Relaxed structures: amorphous Al0.8Mg0.2O0.85N0.37 on 4H-SiC

The learned potential PET-MAD made the insulator by melting and quenching. DFT then relaxed each cell, the stacks only partly.

A cell of the glass alone (Al48Mg12N22O51), relaxed in r2SCAN:
133
Lattice="11.7104 0.0685 0.0661 0.0685 12.0284 0.1586 0.0661 0.1586 11.5039" pbc="T T T"
O 11.02 5.243 0.191
O 4.408 11.788 0.227
Mg 4.164 3.668 0.348
Al 11.334 7.057 0.292
Al 0.345 3.747 0.486
Mg 7.526 3.359 0.643
N 1.331 7.586 0.635
Mg 7.187 10.333 0.855
Al 5.007 1.146 0.966
O 11.269 2.3 0.963
Al 8.313 7.272 0.989
N 7.076 5.66 1.128
Al 5.245 6.143 1.103
O 0.353 10.781 1.207
O 3.297 1.835 1.268
O 10.103 7.715 1.304
O 4.676 7.789 1.294
N 8.807 11.598 1.312
O 3.067 9.806 1.41
Al 1.328 9.26 1.458
O 1.594 4.149 1.694
Mg 2.3 6.061 1.823
Mg 2.9 11.75 1.783
O 4.133 5.094 1.998
Al 10.506 11.151 2.136
O 8.105 2.47 2.336
O 5.851 10.062 2.351
Al 2.372 2.746 2.464
Al 4.408 9.067 2.456
O 5.535 0.609 2.59
Al 8.498 0.757 2.63
Al 11.113 2.19 2.671
O 10.293 0.682 2.906
N 8.175 7.487 2.883
Al 7.246 5.906 2.963
Al 9.919 8.044 3.075
O 1.039 1.81 3.181
O 1.195 9.103 3.183
O 10.441 3.663 3.254
N 10.117 9.906 3.426
O 3.594 2.69 3.713
Al 8.797 3.401 3.679
O 2.316 6.426 3.783
Al 6.367 10.968 3.806
Al 4.46 1.028 3.896
O 5.878 6.615 3.908
N 3.063 11.907 3.896
Mg 4.209 5.468 4.08
O 3.703 8.986 4.126
O 7.818 4.765 4.216
Al 2.138 8.096 4.288
N 7.868 11.97 4.262
Al 1.504 0.631 4.438
N 11.008 7.583 4.485
Al 7.234 7.803 4.473
Al 11.681 9.587 4.496
Al 8.762 10.373 4.615
Mg 0.44 5.788 4.81
N 7.098 9.531 4.873
O 0.422 11.362 5.013
O 8.784 2.435 5.141
Al 3.515 10.577 5.088
O 5.215 11.107 5.22
O 5.137 1.696 5.427
Al 3.63 2.699 5.502
Mg 7.231 1.318 5.623
O 1.239 8.833 5.66
O 1.969 1.884 5.756
N 8.275 7.187 5.839
N 3.982 4.375 5.943
Al 9.904 7.846 5.932
Al 7.902 5.467 5.99
N 11.391 4.337 6.051
O 9.647 9.735 6.11
Al 9.949 3.121 6.263
Al 6.107 9.992 6.345
O 1.683 6.337 6.447
Al 0.76 2.917 6.715
O 6.346 5.768 6.763
O 3.112 10.538 6.758
Mg 11.412 11.934 6.753
Al 2.783 5.179 7.111
Al 0.951 7.79 7.069
N 11.023 1.854 7.188
N 8.886 4.418 7.188
Al 5.197 4.598 7.318
Al 10.535 5.388 7.336
O 5.105 8.779 7.283
N 10.857 7.3 7.446
Al 8.903 10.248 7.648
O 7.179 10.897 7.55
Al 5.613 7.108 7.751
N 1.873 3.747 7.937
O 10.067 11.441 8.043
N 8.035 1.589 8.08
N 4.188 5.948 8.113
Al 3.433 9.495 8.089
Al 9.806 1.105 8.356
O 1.884 8.538 8.396
Al 7.991 3.428 8.538
O 6.151 3.614 8.469
Al 6.931 0.236 8.669
O 8.931 9.006 8.867
O 10.959 5.106 9.047
O 5.295 0.884 9.06
Al 10.204 7.713 9.133
Al 0.923 4.613 9.3
O 6.512 7.272 9.251
Al 2.385 2.62 9.404
O 2.356 0.874 9.648
O 3.942 10.371 9.553
Al 5.468 2.561 9.772
Al 3.749 6.187 9.82
O 3.889 3.274 9.929
O 1.934 5.957 9.858
Al 7.819 8.166 9.956
Al 3.958 12.051 10.018
O 10.202 0.96 10.106
Al 1.702 7.76 10.142
O 3.507 7.874 10.192
O 11.59 7.949 10.155
N 8.365 4.016 10.264
O 7.604 11.552 10.335
Al 9.76 5.163 10.402
Mg 6.973 5.609 10.403
N 9.05 6.864 10.412
N 1.051 3.252 10.451
Mg 0.239 1.424 10.787
Al 8.89 0.252 10.967
O 4.915 5.588 10.997
Mg 4.134 9.279 11.264
N 5.935 2.568 11.541
O 7.504 8.754 11.572

A cell of the glass alone (Al48Mg12N22O51), relaxed in r2SCAN:
133
Lattice="11.9331 0.0298 -0.0183 0.0298 11.8854 -0.2485 -0.0183 -0.2485 11.6093" pbc="T T T"
Mg 10.448 11.649 -0.178
N 10.352 3.701 -0.06
N 7.752 7.769 -0.058
Al 9.31 2.137 0.004
Al 7.317 6.044 -0.027
Al 5.045 10.569 -0.044
O 3.188 10.88 0.19
O 2.464 1.614 0.294
O 1.614 8.087 0.327
N 9.759 9.801 0.418
Al 0.142 6.845 0.704
Al 8.023 9.389 0.774
N 0.306 11.205 0.898
N 0.749 5.172 1.234
Al 1.218 0.887 1.391
O 9.449 1.145 1.458
Al 11.42 3.804 1.478
Mg 5.639 4.665 1.5
O 7.58 5.224 1.477
Al 11.133 9.943 1.632
O 5.096 11.046 1.674
Mg 3.297 2.48 1.772
Mg 7.51 1.665 1.977
O 11.848 8.276 2.034
Al 3.322 11.173 1.981
N 0.313 2.27 2.164
Al 1.741 8.266 2.162
O 4.983 3.04 2.332
O 7.508 9.686 2.467
O 2.67 9.667 2.684
O 10.269 4.316 2.805
Al 8.521 4.701 2.811
N 2.608 0.822 2.929
Mg 10.855 0.962 2.92
Al 1.429 5.271 2.984
O 10.43 10.883 2.95
O 4.893 5.493 3.07
Al 6.128 10.822 3.054
O 7.738 3.206 3.233
Al 8.74 10.748 3.203
O 2.456 3.745 3.257
N 2.201 6.918 3.284
N 7.383 0.246 3.621
Al 1.412 2.094 3.783
Al 4.412 3.914 3.863
Al 3.837 6.457 4.055
O 8.82 5.619 4.334
Al 3.402 9.537 4.318
N 4.787 10.786 4.321
O 0.212 5.564 4.383
Al 10.542 4.938 4.489
Mg 4.025 0.967 4.599
O 4.274 8.039 4.624
O 11.874 1.521 4.67
Al 7.125 2.808 4.779
O 5.368 2.535 4.888
Mg 0.831 7.488 4.979
O 8.892 10.608 4.978
Al 7.851 0.172 5.39
O 2.415 2.238 5.418
N 3.756 4.987 5.353
O 8.367 1.813 5.704
N 2.332 9.271 5.816
O 11.749 10.928 5.811
Al 8.359 5.289 6.036
Al 10.23 10.139 6.045
O 7.167 3.99 6.119
Al 5.16 10.936 6.126
Al 2.618 3.832 6.243
Al 11.889 0.812 6.273
N 10.12 4.4 6.28
N 10.583 8.358 6.324
Al 3.824 8.177 6.424
O 6.816 11.537 6.442
O 5.357 7.011 6.543
O 4.303 0.561 6.612
Al 9.4 2.754 6.871
Al 1.255 10.377 6.864
Mg 5.61 2.607 7.024
Al 4.488 5.584 6.977
O 5.058 9.426 7.081
Al 2.928 1.434 7.17
O 1.252 4.506 7.204
O 10.655 1.58 7.305
N 7.959 6.524 7.26
O 3.05 6.77 7.311
N 1.388 0.448 7.421
Al 9.11 7.908 7.381
Al 6.377 8.096 7.377
O 7.786 9.135 7.376
O 9.509 11.171 7.415
Al 11.455 4.883 7.532
N 3.66 3.162 7.592
Al 7.816 10.814 7.716
Al 11.506 8.207 7.954
O 0.182 6.503 8.059
O 0.751 9.387 8.249
Al 1.87 5.938 8.297
O 8.675 2.474 8.485
O 5.399 5.172 8.543
Al 9.48 0.784 8.711
Al 7.077 5.92 8.735
O 10.001 8.104 8.902
N 5.987 2.237 9.048
O 10.866 4.263 9.095
O 6.355 7.571 9.085
Al 1.369 0.902 9.203
O 3.21 1.128 9.23
Al 4.221 2.56 9.249
O 7.731 -0.086 9.363
O 0.932 2.513 9.827
Al 7.478 3.085 9.755
N 2.679 5.748 9.918
O 1.661 11.387 9.914
Al 11.161 2.686 10.03
N 8.022 4.937 10.045
Al 4.404 5.066 10.086
Al 6.475 0.855 10.232
N 10.368 1.021 10.266
Al 9.914 4.931 10.497
O 3.869 3.492 10.695
Al 6.328 8.261 10.671
O 5.01 -0.058 10.805
Al 3.182 0.172 10.811
Mg 9.63 7.972 10.761
Mg 1.911 3.979 10.913
Mg 3.175 7.383 10.938
O 4.64 8.607 11.043
Mg 1.368 9.964 11.13
O 10.704 6.389 11.194
N 7.486 2.003 11.348
O 6.765 9.911 11.307
O 5.496 5.585 11.393

A cell of the glass alone (Al48Mg12N22O51), relaxed in r2SCAN:
133
Lattice="11.814 0.1211 0.0327 0.1211 11.366 -0.0106 0.0327 -0.0106 11.4165" pbc="T T T"
Al 1.303 8.479 0.01
O 11.884 7.359 0.088
N 0.532 10.293 0.097
Al 1.841 0.14 0.221
O 2.948 7.722 0.161
Al 3.419 3.059 0.332
N 1.776 2.081 0.355
Al 7.39 6.914 0.551
Al 6.413 1.404 0.733
N 8.145 5.196 0.696
Al 10.024 5.119 0.838
O 1.09 5.163 0.812
Al 4.097 6.234 0.776
O 4.693 2.033 0.978
O 5.733 6.86 1.041
N 8.434 8.286 1.145
N 3.599 10.682 1.242
Al 0.809 3.463 1.4
O 10.833 3.534 1.384
N 3.805 4.469 1.419
O 6.89 2.755 1.938
Al 0.485 6.666 1.897
O 1.119 8.442 1.911
N 6.887 11.218 1.874
Al 11.893 10.129 1.975
Al 5.164 3.369 2.098
Mg 3.163 8.595 2.063
Al 8.305 9.933 2.052
Al 7.585 4.345 2.177
N 10.55 6.315 2.22
O 3.595 6.755 2.476
Al 5.204 10.575 2.452
Al 9.529 7.836 2.593
N 10.179 9.758 2.595
Al 2.728 0.173 2.72
Mg 9.961 2.606 2.889
N 1.104 11.26 2.9
O 6.137 4.96 3.011
Mg 5.532 6.998 3.035
O 1.503 3.856 3.061
Al 2.799 5.265 3.093
O 5.01 8.926 3.087
O 8.861 4.173 3.36
O 1.272 6.352 3.606
O 4.848 2.771 3.707
Al 9.787 5.623 3.728
Mg 7.361 0.404 3.868
N 4.195 11.385 3.866
O 8.156 9.919 4.032
N 8.579 6.963 4.138
O 8.922 1.538 4.231
O 11.371 2.6 4.245
Al 5.425 4.238 4.458
Al 0.486 3.944 4.552
O 11.099 8.335 4.633
Al 9.974 9.759 4.565
N 3.827 5.101 4.699
O 1.924 9.168 4.653
Al 1.07 10.726 4.658
Mg 4.056 9.473 4.782
Al 4.689 1.421 4.866
Al 0.97 7.664 4.88
O 10.827 5.068 5.063
O 6.096 6.828 5.288
Mg 7.326 8.643 5.281
O 11.077 11.109 5.317
Al 10.357 1.756 5.397
Al 7.583 5.874 5.366
N 6.404 1.158 5.468
Al 7.643 2.485 5.51
N 6.687 4.145 5.788
Al 4.475 6.308 5.925
O 3.779 7.857 5.995
N 3.494 2.217 6.08
Al 3.206 4.035 6.061
Mg 10.235 7.367 6.146
O 5.746 9.56 6.146
O 1.506 0.138 6.184
N 1.398 3.955 6.191
O 9.248 9.133 6.402
N 9.169 2.775 6.488
Al 9.842 4.478 6.536
Al 1.57 2.01 6.591
O 8.82 5.901 6.624
N 0.703 7.096 6.662
O 11.585 1.891 6.82
Al 11.557 0.162 7.1
Mg 6.432 11.215 7.062
Al 4.642 8.743 7.241
Al 0.795 5.346 7.312
N 4.254 5.046 7.405
Al 5.869 4.045 7.531
Al 3.969 1.605 7.722
O 9.838 0.151 7.784
O 11.009 4.819 7.779
O 4.5 11.288 7.814
Al 9.215 9.897 8.039
Al 9.069 1.781 8.059
O 7.458 1.152 8.244
Al 1.628 7.675 8.164
O 3.137 8.785 8.242
O 2.218 1.772 8.34
Mg 2.58 10.783 8.317
O 5.284 2.563 8.413
O 5.629 7.752 8.367
O 7.534 9.855 8.503
O 0.602 10.799 8.481
O 6.817 4.798 8.841
N 1.723 5.916 8.969
Al 3.382 5.101 9.094
O 9.451 2.955 9.32
Al 6.091 6.287 9.307
Al 10.689 4.157 9.375
O 10.174 9.244 9.434
Al 6.386 1.621 9.496
Al 6.63 8.837 9.521
O 1.082 8.532 9.61
Al 11.755 9.997 9.809
Al 1.776 2.554 9.886
O 0.476 3.656 9.882
Mg 3.887 8.024 9.92
O 3.246 3.587 10.048
O 4.51 6.067 10.161
O 7.295 7.295 10.178
O 2.984 11.242 10.183
Mg 8.036 4.045 10.349
Al 0.537 5.632 10.548
N 10.437 5.565 10.494
O 5.237 9.294 10.452
O 5.716 0.472 10.628
O 7.149 2.422 10.824
Mg 9.997 7.663 10.77
Al 4.5 10.794 10.96

A cell of the glass alone (Al48Mg12N22O51), relaxed in r2SCAN:
133
Lattice="11.8452 -0.1598 0.0855 -0.1598 11.4857 -0.3019 0.0855 -0.3019 11.7397" pbc="T T T"
O 6.482 6.576 -0.052
Mg 7.838 11.067 -0.073
O 10.152 11.265 0.023
Al 10.16 9.51 0.099
Al 3.602 9.679 0.104
O 1.541 2.059 0.279
O 5.586 1.946 0.439
Mg 10.895 6.668 0.63
Al 7.627 5.401 0.679
O 3.7 0.002 0.797
O 8.178 1.573 0.793
Al 5.303 3.647 0.778
N 5.107 9.047 0.826
O 0.675 11.337 0.918
Al 2.139 7.268 1.035
O 2.116 9.07 1.063
Al 2.259 0.864 1.312
O 9.034 6.203 1.403
Al 5.361 7.31 1.352
Mg 10.033 1.471 1.647
O 3.795 3.577 1.606
N 3.694 6.416 1.578
Al 6.625 1.279 1.746
O 10.641 9.176 1.742
Al 0.6 9.754 1.702
O 6.627 4.334 1.806
O 0.606 6.951 1.93
N 7.121 11.111 2.011
Al 6.32 9.463 2.086
Al 3.216 4.969 2.534
N 6.563 7.802 2.827
O 2.486 1.684 2.855
O 1.492 4.52 2.867
O 11.339 2.261 2.976
Al 4.025 2.557 3.04
Al 9.201 6.203 3.148
N 5.737 2.03 3.174
O 10.605 5.041 3.264
Al 0.431 5.878 3.32
Al 1.153 2.814 3.356
O 0.313 9.876 3.441
Al 10.334 9.433 3.463
Al 7.062 3.619 3.593
Al 8.158 0.319 3.803
N 8.578 2.373 3.767
Al 10.173 3.359 3.771
O 3.743 4.042 4.04
O 9.988 7.69 3.968
N 7.927 5.291 4.13
N 9.466 10.869 4.108
Al 6.668 6.786 4.354
O 4.968 6.335 4.717
Al 5.645 1.593 5.017
O 2.606 9.425 4.996
Al 0.976 10.029 5.048
O 1.32 2.538 5.052
N 0.585 6.367 5.116
Al 4.832 4.668 5.274
N 7.193 0.608 5.449
N 6.155 3.367 5.403
O 10.775 3.399 5.405
Mg 3.942 7.92 5.367
Al 10.954 7.346 5.459
Mg 11.433 1.445 5.717
Al 8.279 2.267 5.731
O 5.116 9.555 5.659
N 4.1 0.859 5.772
Al 8.916 11.169 5.827
Al 3.651 10.551 5.864
O 1.103 0.179 6.009
Al 2.353 1.502 6.007
Al 8.403 5.371 6.018
O 11.623 8.895 6.007
Al 11.435 4.809 6.127
O 7.318 6.845 6.084
Al 6.338 10.678 6.219
N 10.058 6.055 6.501
O 7.887 9.95 6.485
N 9.649 1.277 6.769
Al 1.39 6.529 6.908
N 8.249 3.681 6.983
O 4.801 4.826 7.012
O 0.975 4.745 7.15
N 3.055 7.276 7.232
Al 6.389 3.882 7.346
Mg 7.942 8.247 7.258
O 2.604 2.318 7.548
O 3.037 10.412 7.533
O 5.714 11.166 7.775
Mg 11.554 9.185 7.967
Mg 4.361 1.306 8.058
Al 9.308 2.516 8.112
Al 4.066 5.976 8.13
O 0.169 7.063 8.137
Al 1.952 3.773 8.243
Al 10.194 6.817 8.215
N 9.71 8.61 8.28
Al 2.968 8.749 8.363
O 6.034 2.542 8.619
O 6.629 5.034 8.824
O 1.335 9.246 8.939
O 3.022 4.881 8.987
O 10.341 3.573 9.103
O 6.992 8.204 9.131
Mg 6.932 0.786 9.181
Al 2.417 10.829 9.283
Mg 5.625 9.616 9.4
O 8.601 1.586 9.501
O 4.804 6.724 9.533
N 8.938 6.375 9.557
O 1.181 3.131 9.709
Al 8.729 8.181 9.744
Al 6.559 6.551 9.804
N 3.642 0.942 9.936
O 1.039 0.265 10.046
Al 6.489 3.723 9.96
Mg 0.845 7.58 9.98
N 3.661 9.522 9.976
Al 9.465 4.811 10.146
Al 2.092 1.757 10.335
Al 11.487 3.322 10.558
O 6.432 -0.339 10.774
Mg 3.678 5.518 10.76
N 8.092 3.853 11.031
O 5.106 4.047 10.98
Al 8.965 2.176 11.144
O 10.991 4.908 11.108
O 2.049 6.576 11.099
Al 4.82 0.401 11.214
O 11.254 7.969 11.189
O 8.609 8.992 11.278
Al 11.876 0.447 11.606
N 10.771 1.995 11.555

A cell of the glass alone (Al48Mg12N22O51), relaxed in r2SCAN:
133
Lattice="11.4295 -0.223 -0.1756 -0.223 11.9658 0.1277 -0.1756 0.1277 11.675" pbc="T T T"
O 10.645 6.491 -0.057
O 9.688 1.313 0.215
Al 4.556 1.979 0.264
N 0.289 9.142 0.253
N 2.978 10.18 0.376
O 5.058 5.529 0.536
Mg 2.964 5.616 0.488
O 2.976 2.829 0.567
O 2.336 7.387 0.615
N 5.944 8.811 0.595
O 7.801 4.654 0.721
Al 7.698 9.626 0.83
O 4.963 0.323 0.856
O 7.835 -0.118 0.976
N 9.097 8.537 1.189
Al 1.872 8.937 1.237
Al 6.196 4.426 1.438
Mg 9.445 5.717 1.389
N 5.794 2.587 1.503
Al 9.423 0.383 1.691
Al 6.476 0.812 1.709
Al 3.575 11.198 1.755
Mg 0.922 0.612 1.872
Mg 10.948 9.488 2.033
Al 2.123 3.328 2.11
O 10.534 11.375 2.154
O 2.198 5.078 2.301
O 0.597 2.499 2.377
Al 5.674 8.94 2.514
O 2.704 0.332 2.561
O 10.254 4.418 2.706
O 9.14 1.684 2.767
O 5.275 7.345 2.97
Al 8.796 8.293 3.016
N 1.494 9.246 2.972
N 7.375 9.48 2.971
Al 10.561 2.779 3.073
N 4.435 10.252 3.095
Al 4.925 2.822 3.219
O 5.592 4.513 3.177
O 8.981 6.568 3.183
O 6.758 0.181 3.303
O 3.142 2.945 3.48
Al 2.102 5.782 3.926
O 10.265 8.924 3.902
Al 5.221 6.053 4.028
Al 2.875 9.744 3.998
Al 10.116 5.551 4.083
Al 3.033 0.999 4.196
Al 7.282 10.729 4.266
Al 4.982 11.601 4.402
Al 8.891 1.223 4.469
N 4.819 1.466 4.503
Mg 0.567 8.284 4.543
N 0.493 6.197 4.718
N 10.395 2.311 4.899
O 8.772 11.472 4.883
N 3.603 5.993 5.029
O 3.129 11.215 5.13
O 7.759 2.367 5.164
O 1.929 1.49 5.409
O 6.27 5.945 5.502
O 2.494 8.793 5.479
Mg 9.586 9.802 5.521
N 9.248 5.119 5.649
N 6.021 10.798 5.668
Mg 3.082 3.207 5.763
Mg 5.987 2.474 5.9
Al 9.078 3.336 5.854
Al 0.508 2.273 5.96
Al 7.939 6.437 6.015
N 8.278 8.289 5.996
O 1.285 3.829 6.244
Al 3.177 7.428 6.432
Al 0.62 5.421 6.469
Al 4.847 5.364 6.472
Al 3.008 10.4 6.772
N 4.673 3.661 6.892
Mg 6.816 9.346 6.892
O 1.849 6.584 7.199
O 11.087 7.923 7.169
Al 5.851 11.843 7.165
O 0.174 1.386 7.499
Al 9.318 8.02 7.523
O 1.323 10.594 7.462
O 6.443 1.548 7.589
O 4.485 6.66 7.564
O 3.704 8.98 7.591
N 9.071 3.042 7.695
O 9.746 9.929 7.652
O 4.095 11.733 7.714
N 8.276 6.396 7.889
Al 9.351 4.92 8.037
N 11.18 5.204 8.026
O 7.03 10.959 8.136
Al 10.479 2.096 8.384
Al 0.648 6.985 8.382
Al 0.096 9.545 8.4
Al 0.823 12.029 8.372
Mg 5.258 3.001 8.689
Al 4.697 8.008 8.654
O 6.38 8.467 8.668
Al 7.774 2.037 8.763
Al 9.302 10.838 9.189
Al 4.045 0.205 9.318
Al 7.636 7.379 9.272
O 2.301 0.38 9.4
N 9.53 0.794 9.361
O 0.852 8.269 9.537
O -0.191 11.004 9.493
O 6.952 3.494 9.62
O 9.189 8.243 9.611
Al 6.555 10.983 9.8
O 6.926 0.855 10.024
N 0.155 2.951 9.95
O 9.408 4.695 9.962
Al -0.15 4.771 9.985
O 4.21 1.886 10.13
O 4.808 10.812 10.118
O 4.31 7.912 10.368
Mg 1.966 2.118 10.54
O 6.902 6.428 10.533
Al 7.752 4.742 10.608
O 1.19 5.718 10.685
N 8.105 10.554 10.708
Al 10.812 1.411 10.755
Al 8.368 0.432 10.928
Mg 1.021 10.917 11.098
Al 0.697 7.418 11.26
Al 4.27 9.529 11.291
Al 9.874 8.303 11.386
Al 5.557 7.173 11.523
O 0.77 0.79 11.597

A cell of the glass alone (Al48Mg12N22O51), relaxed in r2SCAN:
133
Lattice="11.8013 0.1155 0.0635 0.1155 11.3477 0.0294 0.0635 0.0294 11.5718" pbc="T T T"
O 11.086 5.626 0.075
O 0.747 7.728 0.319
O 0.833 1.554 0.405
Al 4.413 7.935 0.417
O 8.916 4.005 0.743
Al 7.88 7.3 0.668
Al 2.121 0.412 0.912
Al 1.379 3.323 0.858
O 1.895 5.1 0.932
Al 5.395 0.392 1.067
Al 9.593 10.204 1.079
Al 7.984 1.475 1.17
Al 3.538 5.638 1.23
N 9.248 8.395 1.285
O 8.051 11.004 1.262
O 3.73 1.051 1.374
Al 10.393 4.697 1.413
O 4.56 4.323 1.684
Mg 6.594 4.425 1.698
N 6.278 1.935 1.801
O 11.693 3.607 1.892
N 3.519 7.359 1.89
O 1.6 10.427 1.881
O 7.372 6.326 2.044
Mg 1.535 8.264 1.991
Al 4.123 2.674 2.25
O 5.472 10.324 2.151
O 2.325 2.879 2.292
O 8.966 1.699 2.696
Mg 7.302 9.534 2.664
N 10.456 10.388 2.731
N 9.868 5.332 3.039
Al 10.293 8.515 2.959
Al 0.331 10.897 2.992
O 0.07 1.26 3.375
Al 0.947 2.807 3.377
Al 8.394 6.362 3.478
N 11.862 7.661 3.51
Mg 9.247 3.454 3.649
Al 4.052 7.547 3.585
Al 9.256 0.221 3.723
Al 6.418 2.322 3.713
O 7.217 3.936 3.703
Al 4.837 10.002 3.717
O 5.766 8.438 3.804
N 4.624 2.674 4.027
Al 11.309 5.848 4.023
O 8.956 8.027 4.009
O 3.303 9.171 4.026
O 7.85 10.668 4.167
O 0.604 4.305 4.346
O 0.87 10.504 4.672
N 4.354 6.366 4.871
O 5.111 11.267 4.873
Al 3.711 1.552 5.093
N 1.833 1.977 5.124
Al 5.978 7.187 5.141
Al 0.313 0.85 5.223
Mg 4.322 4.411 5.189
N 7.605 6.328 5.209
N 10.04 0.713 5.347
N 7.174 1.702 5.439
Al 11.765 7.91 5.41
Al 2.174 9.541 5.35
Al 7.487 4.525 5.46
Al 6.852 11.271 5.475
N 10.716 6.386 5.74
N 9.123 3.778 5.786
Al 1.329 3.637 5.92
Al 9.139 7.523 5.858
O 1.605 7.991 5.932
O 10.547 9.08 5.972
Al 8.958 1.994 6.172
Mg 3.012 6.567 6.54
O 3 10.487 6.528
O 6.135 4.07 6.588
N 2.774 4.471 6.643
O 5.752 8.151 6.559
Al 10.607 10.733 6.623
Al 10.344 4.817 6.726
Al 6.086 2.296 6.786
N 4.335 1.771 6.856
O 0.074 0.413 7.025
N 11.754 3.653 7.218
O 7.077 10.81 7.175
Al 3.131 0.515 7.551
Mg 4.441 9.236 7.553
N 8.434 7.897 7.655
Al 3.404 3.169 7.754
Al 6.625 7.58 7.945
O 9.475 1.884 7.957
Al 11.313 2.029 7.974
O 3.466 7.678 8.136
Al 8.079 9.696 8.126
O 9.766 10.467 8.145
O 10.297 5.664 8.376
O 2.335 1.817 8.476
O 6.731 2.021 8.483
Mg 0.385 5.03 8.552
Mg 6.27 4.243 8.696
O 4.195 10.873 8.67
Mg 5.907 0.267 8.847
O 6.249 6.195 8.896
O 6.216 9.057 8.898
Al 9.476 7.063 8.999
O 4.299 3.927 9.079
Al 8.362 2.262 9.304
O 8.185 3.983 9.365
O 11.717 1.881 9.668
N 1.759 5.911 9.729
Al 2.994 7.328 9.737
O 10.525 8.278 9.746
Al 10.03 9.945 9.812
O 8.25 9.907 9.973
Al 1.621 1.707 10.135
Al 3.155 4.719 10.16
Al 3.95 10.544 10.365
Al 5.897 6.322 10.598
Al 6.638 9.514 10.596
O 2.46 0.179 10.732
O 8.692 6.558 10.686
O 3.547 8.844 10.732
O 2.248 3.281 10.787
Al 8.336 4.778 10.88
N 5.633 11.024 10.944
O 8.739 1.685 10.983
N 4.096 6.23 10.99
O 10.612 10.753 11.249
Mg 10.782 1.365 11.268
O 6.638 4.937 11.322
Al 0.999 6.116 11.401
Mg 10.697 7.626 11.572
N 6.308 7.956 11.552
